Relaxed point defects in LaNi4Al (Cmmm)

Each is one defect in a periodic cell, named by the atoms that it adds and removes. Nearby atoms may have rearranged, and its site needn't be the most stable one. Unless it was free, the lattice is the bulk crystal's, which may come from another functional.

One La vacancy (Al8La7Ni32), relaxed in r2SCAN:
47
Lattice="5.1549 0 8.0476 -5.1549 0 8.0476 -5.1549 -8.4711 0" pbc="T T T"
La -2.577 -4.236 0
Ni -3.876 -6.328 2.029
Ni -1.278 -2.144 2.029
Ni -2.577 -7.068 4.024
La -2.577 -4.236 4.024
Ni -2.577 -1.404 4.024
La 0 0 4.025
Ni -5.155 -5.666 4.05
Ni 0 -2.805 4.05
Ni -1.278 -6.328 6.019
Ni -3.876 -2.144 6.019
Ni -6.463 -6.363 6.057
Ni -3.847 -6.363 6.057
Al -5.155 -4.231 6.065
Al 0 -4.24 6.065
Ni -1.308 -2.109 6.057
Ni 1.308 -2.109 6.057
Al -2.654 0 6.091
Al 2.654 0 6.091
Ni -7.878 -7.035 8.048
Ni -2.431 -7.035 8.048
Ni 0 -5.865 8.048
Ni -5.155 -5.681 8.048
La -2.577 -4.236 8.048
Ni 0 -2.791 8.048
Ni -5.155 -2.606 8.048
Ni -2.723 -1.436 8.048
Ni 2.723 -1.436 8.048
La 0 0 8.048
Ni -6.463 -6.363 10.038
Ni -3.847 -6.363 10.038
Al -5.155 -4.231 10.03
Al 0 -4.24 10.03
Ni -1.308 -2.109 10.038
Ni 1.308 -2.109 10.038
Al -2.654 0 10.004
Al 2.654 0 10.004
Ni -1.278 -6.328 10.076
Ni -3.876 -2.144 10.076
Ni -5.155 -5.666 12.045
Ni 0 -2.805 12.045
Ni -2.577 -7.068 12.071
La -2.577 -4.236 12.071
Ni -2.577 -1.404 12.071
La 0 0 12.07
Ni -3.876 -6.328 14.067
Ni -1.278 -2.144 14.067

One Ni vacancy (Al8La8Ni31), relaxed in r2SCAN:
47
Lattice="5.1549 0 8.0476 -5.1549 0 8.0476 -5.1549 -8.4711 0" pbc="T T T"
Ni -1.266 -2.103 2.004
Ni -3.833 -6.329 2.054
Ni -2.577 -7.061 4.024
Ni -5.155 -5.669 4.021
La -2.577 -4.22 4.024
Ni 0 -2.802 4.026
Ni -2.577 -1.429 4.024
La 0 -0.014 4.027
Ni -6.432 -6.358 6.026
Ni -3.877 -6.358 6.026
Ni -1.322 -6.329 5.994
Al 0 -4.251 6.033
Ni -3.889 -2.103 6.044
Al -2.581 -0.013 6.043
Al 2.581 -0.013 6.043
Al -5.155 -4.227 6.056
Ni -1.302 -2.139 6.05
Ni 1.302 -2.139 6.05
La 0 -8.09 8.048
Ni -7.613 -7.048 8.048
Ni -2.697 -7.048 8.048
Ni -5.155 -5.69 8.048
La -2.551 -4.27 8.048
La 2.551 -4.27 8.048
Ni 0 -2.816 8.048
Ni -5.155 -2.715 8.048
Ni -2.672 -1.436 8.048
Ni 2.672 -1.436 8.048
La 0 -0.071 8.048
Al -5.155 -4.227 10.039
Ni -1.302 -2.139 10.045
Ni 1.302 -2.139 10.045
Ni -6.432 -6.358 10.07
Ni -3.877 -6.358 10.07
Ni -1.322 -6.329 10.101
Al 0 -4.251 10.063
Ni -3.889 -2.103 10.051
Al -2.581 -0.013 10.052
Al 2.581 -0.013 10.052
Ni -2.577 -7.061 12.071
Ni -5.155 -5.669 12.074
La -2.577 -4.22 12.071
Ni 0 -2.802 12.069
Ni -2.577 -1.429 12.071
La 0 -0.014 12.068
Ni -3.833 -6.329 14.041
Ni -1.266 -2.103 14.091

One Al vacancy (Al7La8Ni32), relaxed in r2SCAN:
47
Lattice="5.1549 0 8.0476 -5.1549 0 8.0476 -5.1549 -8.4711 0" pbc="T T T"
Ni -3.805 -6.275 2.012
Ni -1.277 -2.106 2.012
Ni -2.577 -6.981 4.018
Ni -5.158 -5.678 4.028
La -2.577 -4.216 4.025
Ni -0.003 -2.793 4.028
Ni -2.577 -1.413 4.02
La 0.092 0 3.952
Ni -6.439 -6.363 6.03
Ni -3.871 -6.363 6.041
Ni -1.284 -6.363 6.041
Al -5.155 -4.236 6.036
Al 0 -4.236 6.036
Ni -3.871 -2.108 6.03
Ni -1.284 -2.108 6.03
Ni 1.284 -2.108 6.041
Al -2.577 0 6.025
Al 2.577 0 6.047
Ni -5.152 -5.678 8.043
Ni -0.003 -5.678 8.043
La -2.577 -4.256 8.047
La 2.577 -4.216 8.047
Ni -5.158 -2.793 8.043
Ni 0.003 -2.793 8.043
Ni -2.577 -7.058 8.051
Ni -7.732 -6.981 8.053
Ni -2.577 -1.49 8.053
Ni 2.577 -1.413 8.051
La -5.063 0 8.12
La -0.092 0 8.12
Ni -3.878 -6.365 10.059
Ni -1.277 -6.365 10.059
Ni -6.504 -6.275 10.059
Al -5.155 -4.236 10.059
Al 0 -4.236 10.059
Ni -3.805 -2.196 10.059
Ni -1.35 -2.196 10.059
Ni 1.277 -2.106 10.059
Al 2.577 0 10.059
La -0.092 0 11.999
Ni -2.577 -7.058 12.068
Ni -5.152 -5.678 12.076
La -2.577 -4.256 12.072
Ni 0.003 -2.793 12.076
Ni -2.577 -1.49 12.066
Ni -3.871 -6.363 14.078
Ni -1.284 -2.108 14.089
